Relaxed structures: P6422 TaSi2(10-10) on Im-3m Mo(110)

2 cells of TaSi2(10-10) on 9 of Mo(110), with [1-213] along [1-15]; the film is strained by +1.9% and −0.9% in the plane and −0.1% along its normal. The learned potential PET-MAD placed the film on the substrate, for up to three pairs of terminations. DFT then relaxed up to 6 Å on each side of the interface, with the rest of the substrate held and the rest of the film rigid, and the same atoms of each slab alone.

The interface (54 Mo, 36 Si and 18 Ta atoms), relaxed in r2SCAN+rVV10:
108
Lattice="-2.727 -7.713 0 8.1809 0 0 0 0 38.4" pbc="T T F"
Mo -1.819 -6.425 7.227
Mo 0.908 -6.425 7.227
Mo 3.635 -6.425 7.227
Mo -0.001 -3.854 7.227
Mo 2.726 -3.854 7.227
Mo 5.453 -3.854 7.227
Mo 1.817 -1.283 7.227
Mo 4.544 -1.283 7.227
Mo 7.271 -1.283 7.227
Mo -0.909 -5.142 9.347
Mo 1.818 -5.142 9.347
Mo 4.545 -5.142 9.347
Mo 0.909 -2.571 9.347
Mo 3.636 -2.571 9.347
Mo 6.363 -2.571 9.347
Mo 0 0 9.347
Mo 2.727 0 9.347
Mo 5.454 0 9.347
Mo -1.818 -6.428 11.573
Mo 0.909 -6.428 11.573
Mo 3.636 -6.428 11.573
Mo 0 -3.857 11.573
Mo 2.727 -3.857 11.573
Mo 5.454 -3.857 11.573
Mo 1.818 -1.286 11.573
Mo 4.545 -1.286 11.573
Mo 7.272 -1.286 11.573
Mo 2.731 -7.712 13.817
Mo 1.821 -5.152 13.804
Mo 4.55 -5.15 13.806
Mo -0.901 -5.148 13.797
Mo 0.904 -2.562 13.806
Mo 3.632 -2.561 13.804
Mo 6.355 -2.565 13.797
Mo 0 0 13.818
Mo 2.722 0 13.817
Mo 0.909 -6.441 16.035
Mo 2.727 -3.856 15.987
Mo 5.458 -3.877 15.964
Mo -0.005 -3.835 15.964
Mo 4.544 -1.271 16.035
Mo -1.817 -6.436 16.058
Mo 3.624 -6.443 16.054
Mo 1.829 -1.269 16.054
Mo 7.27 -1.276 16.058
Mo -0.924 -5.092 18.141
Mo 1.709 -5.091 18.114
Mo 3.744 -2.62 18.114
Mo 6.377 -2.619 18.141
Mo 4.503 -5.099 18.223
Mo 0.95 -2.613 18.223
Mo -2.727 -7.712 18.345
Mo 2.729 -7.689 18.387
Mo 2.724 -0.023 18.387
Si 5.882 -5.88 20.17
Si 2.754 -5.688 20.154
Si 2.696 -2.022 20.153
Si -0.429 -1.83 20.17
Si 0.146 -5.902 20.361
Si 5.306 -1.808 20.361
Ta 4.314 -4.084 21.326
Ta 1.137 -3.626 21.326
Ta 3.922 -7.495 21.376
Ta 1.53 -0.215 21.376
Si 6.816 -3.854 22.045
Si 1.362 -7.711 22.122
Si 5.652 -6.015 22.743
Si 2.549 -5.526 22.726
Si 2.903 -2.184 22.725
Si -0.2 -1.694 22.744
Ta 0.007 -5.773 23.369
Ta 5.444 -1.936 23.368
Si 4.344 -4.208 24.046
Si 1.108 -3.502 24.048
Si 3.84 -7.373 24.065
Si 1.611 -0.337 24.064
Si 1.363 -7.711 24.698
Si 6.816 -3.854 24.678
Ta 5.679 -6.106 25.457
Ta 2.501 -5.46 25.46
Ta 2.952 -2.249 25.457
Ta -0.226 -1.604 25.46
Si -0.001 -5.781 26.213
Si 5.453 -1.925 26.213
Si 3.896 -7.434 26.855
Si 4.284 -4.132 26.85
Si 1.169 -3.577 26.855
Si 1.557 -0.275 26.85
Ta 1.362 -7.711 27.478
Ta 6.816 -3.855 27.478
Si 5.706 -6.14 28.171
Si 2.475 -5.431 28.177
Si 2.979 -2.283 28.171
Si -0.252 -1.575 28.177
Si -0.003 -5.783 28.731
Si 5.452 -1.927 28.731
Ta 3.862 -7.394 29.552
Ta 4.322 -4.175 29.55
Ta 1.135 -3.537 29.552
Ta 1.595 -0.318 29.55
Si -1.363 -3.863 30.334
Si 4.091 -0.007 30.334
Si 5.716 -6.203 30.969
Si 2.47 -5.36 30.976
Si 2.989 -2.347 30.969
Si -0.257 -1.503 30.976
Ta 0.001 -5.788 31.311
Ta 5.455 -1.932 31.311

The strained slab of P6422 TaSi2(10-10) alone (36 Si and 18 Ta atoms), relaxed in r2SCAN+rVV10:
54
Lattice="-2.727 -7.713 0 8.1809 0 0 0 0 25.6" pbc="T T F"
Si 5.789 -5.857 7.181
Si 2.377 -5.696 7.181
Si 3.062 -2.001 7.181
Si -0.35 -1.84 7.182
Si -0.007 -5.777 7.716
Si 5.447 -1.92 7.716
Ta 3.904 -7.417 8.363
Ta 4.262 -4.137 8.362
Ta 1.177 -3.561 8.363
Ta 1.535 -0.28 8.363
Si 1.356 -7.705 9.038
Si 6.81 -3.849 9.038
Si 5.65 -6.043 9.752
Si 2.518 -5.511 9.753
Si 2.923 -2.186 9.752
Si -0.209 -1.655 9.753
Ta -0.007 -5.777 10.447
Ta 5.447 -1.921 10.447
Si 3.829 -7.346 11.058
Si 4.339 -4.209 11.057
Si 1.102 -3.49 11.058
Si 1.613 -0.353 11.057
Si 1.357 -7.705 11.722
Si 6.811 -3.849 11.722
Ta 5.673 -6.1 12.475
Ta 2.496 -5.455 12.478
Ta 2.947 -2.244 12.475
Ta -0.231 -1.598 12.478
Si -0.006 -5.776 13.232
Si 5.448 -1.92 13.232
Si 3.891 -7.429 13.873
Si 4.279 -4.126 13.868
Si 1.164 -3.572 13.873
Si 1.552 -0.27 13.868
Ta 1.357 -7.706 14.496
Ta 6.811 -3.849 14.496
Si 5.701 -6.134 15.189
Si 2.47 -5.426 15.195
Si 2.974 -2.278 15.189
Si -0.257 -1.57 15.195
Si -0.008 -5.778 15.749
Si 5.446 -1.921 15.749
Ta 3.857 -7.388 16.57
Ta 4.317 -4.17 16.568
Ta 1.13 -3.532 16.57
Ta 1.59 -0.313 16.568
Si 6.812 -3.858 17.352
Si 4.085 -0.001 17.352
Si 5.711 -6.198 17.987
Si 2.465 -5.354 17.994
Si 2.984 -2.341 17.987
Si -0.262 -1.498 17.994
Ta -0.005 -5.783 18.329
Ta 5.449 -1.926 18.329

The interface (54 Mo, 36 Si and 18 Ta atoms), relaxed in r2SCAN+rVV10:
108
Lattice="-2.727 -7.713 0 8.1809 0 0 0 0 38.4" pbc="T T F"
Mo -1.819 -6.425 7.269
Mo 0.908 -6.425 7.269
Mo 3.635 -6.425 7.269
Mo -0.001 -3.854 7.269
Mo 2.726 -3.854 7.269
Mo 5.453 -3.854 7.269
Mo 1.817 -1.283 7.269
Mo 4.544 -1.283 7.269
Mo 7.271 -1.283 7.269
Mo -0.909 -5.142 9.389
Mo 1.818 -5.142 9.389
Mo 4.545 -5.142 9.389
Mo 0.909 -2.571 9.389
Mo 3.636 -2.571 9.389
Mo 6.363 -2.571 9.389
Mo 0 0 9.389
Mo 2.727 0 9.389
Mo 5.454 0 9.389
Mo -1.818 -6.428 11.615
Mo 0.909 -6.428 11.615
Mo 3.636 -6.428 11.615
Mo 0 -3.857 11.615
Mo 2.727 -3.857 11.615
Mo 5.454 -3.857 11.615
Mo 1.818 -1.286 11.615
Mo 4.545 -1.286 11.615
Mo 7.272 -1.286 11.615
Mo 4.536 -5.152 13.846
Mo 0.908 -2.589 13.85
Mo 6.367 -2.588 13.844
Mo 2.719 -0.006 13.826
Mo 5.445 -0.01 13.834
Mo 8.174 -0.006 13.844
Mo -0.911 -5.15 13.852
Mo 1.818 -5.148 13.854
Mo 3.627 -2.591 13.859
Mo -1.826 -6.438 16.042
Mo 0.912 -6.431 16.041
Mo 3.64 -6.41 16.049
Mo 4.506 -1.321 16.013
Mo 7.283 -1.295 16.024
Mo 0.041 -3.889 16.105
Mo 2.714 -3.866 16.144
Mo 5.451 -3.881 16.077
Mo 1.789 -1.324 16.058
Mo 6.432 -2.551 18.08
Mo 2.582 -0.104 18.093
Mo 5.42 -0.035 18.067
Mo -0.829 -5.254 18.304
Mo 4.587 -5.201 18.265
Mo 0.918 -2.576 18.41
Mo 8.071 -0.03 18.361
Mo 1.875 -5.155 18.465
Mo 3.698 -2.503 18.575
Si 3.466 -6.754 20.207
Ta 0.977 -7.491 20.279
Ta 6.126 -3.919 20.277
Si 5.466 -1.5 20.307
Si 3.55 -4.233 20.459
Si 0.579 -3.82 20.545
Si 1.229 -0.281 20.484
Si -0.549 -5.772 21.356
Ta 2.431 -2.244 21.867
Ta 7.593 -1.657 21.885
Ta 5.179 -6.058 21.982
Ta 1.981 -5.508 22.042
Si 6.335 -3.805 22.882
Si 3.66 -0.116 22.854
Si 3.394 -7.452 23.315
Si 3.863 -4.175 23.347
Si 0.658 -3.51 23.366
Si 1.152 -0.365 23.375
Ta -0.461 -5.803 24.103
Ta 4.983 -1.955 24.174
Si 5.162 -6.086 24.679
Si 2.085 -5.53 24.712
Si 2.443 -2.236 24.675
Si 7.536 -1.652 24.668
Si 6.358 -3.887 25.401
Si 3.622 -0.015 25.402
Ta 3.402 -7.409 26.127
Ta 3.853 -4.198 26.13
Ta 0.675 -3.553 26.127
Ta 1.126 -0.342 26.13
Si -0.464 -5.803 26.887
Si 4.99 -1.947 26.887
Si 5.26 -6.151 27.502
Si 1.994 -5.458 27.498
Si 2.533 -2.295 27.502
Si 7.448 -1.602 27.498
Ta 6.354 -3.875 28.15
Ta 3.627 -0.018 28.15
Si 3.463 -7.46 28.767
Si 3.791 -4.154 28.77
Si 0.736 -3.603 28.767
Si 1.064 -0.297 28.77
Si -0.461 -5.803 29.558
Si 4.992 -1.947 29.558
Ta 5.19 -6.083 30.199
Ta 2.073 -5.537 30.199
Ta 2.463 -2.227 30.199
Ta 7.527 -1.68 30.199
Si 6.355 -3.879 30.897
Si 3.628 -0.022 30.897
Si 3.325 -7.671 31.333
Si 3.935 -3.954 31.33
Si 0.598 -3.815 31.333
Si 1.208 -0.098 31.33

The strained slab of P6422 TaSi2(10-10) alone (36 Si and 18 Ta atoms), relaxed in r2SCAN+rVV10:
54
Lattice="-2.727 -7.713 0 8.1809 0 0 0 0 25.6" pbc="T T F"
Ta 6.363 -3.944 7.198
Ta 3.635 -0.088 7.199
Si 3.329 -7.397 7.571
Si 3.944 -4.354 7.568
Si 0.603 -3.539 7.571
Si 1.216 -0.499 7.567
Si -0.452 -5.87 8.236
Si 5.003 -2.013 8.236
Ta 5.249 -6.205 8.988
Ta 2.027 -5.539 8.988
Ta 2.522 -2.349 8.988
Ta 7.481 -1.682 8.988
Si 6.365 -3.943 9.806
Si 3.638 -0.087 9.806
Si 3.372 -7.433 10.374
Si 3.905 -4.311 10.374
Si 0.645 -3.577 10.374
Si 1.178 -0.454 10.374
Ta -0.453 -5.872 11.072
Ta 5.001 -2.015 11.073
Si 5.191 -6.168 11.695
Si 2.085 -5.576 11.694
Si 2.464 -2.311 11.695
Si 7.539 -1.72 11.694
Si 6.364 -3.944 12.391
Si 3.637 -0.087 12.391
Ta 3.413 -7.478 13.119
Ta 3.863 -4.266 13.122
Ta 0.685 -3.621 13.119
Ta 1.136 -0.41 13.122
Si -0.454 -5.872 13.88
Si 5.001 -2.015 13.88
Si 5.27 -6.22 14.495
Si 2.004 -5.527 14.491
Si 2.543 -2.363 14.495
Si 7.458 -1.67 14.491
Ta 6.364 -3.943 15.142
Ta 3.637 -0.087 15.142
Si 3.474 -7.528 15.76
Si 3.801 -4.222 15.763
Si 0.746 -3.671 15.76
Si 1.075 -0.365 15.763
Si -0.451 -5.871 16.551
Si 5.003 -2.015 16.551
Ta 5.2 -6.152 17.192
Ta 2.083 -5.605 17.192
Ta 2.473 -2.295 17.192
Ta 7.537 -1.749 17.192
Si 6.365 -3.947 17.89
Si 3.638 -0.091 17.89
Si 3.945 -4.023 18.323
Si 0.608 -3.883 18.326
Si 1.218 -0.166 18.323
Si 6.062 -0.027 18.326
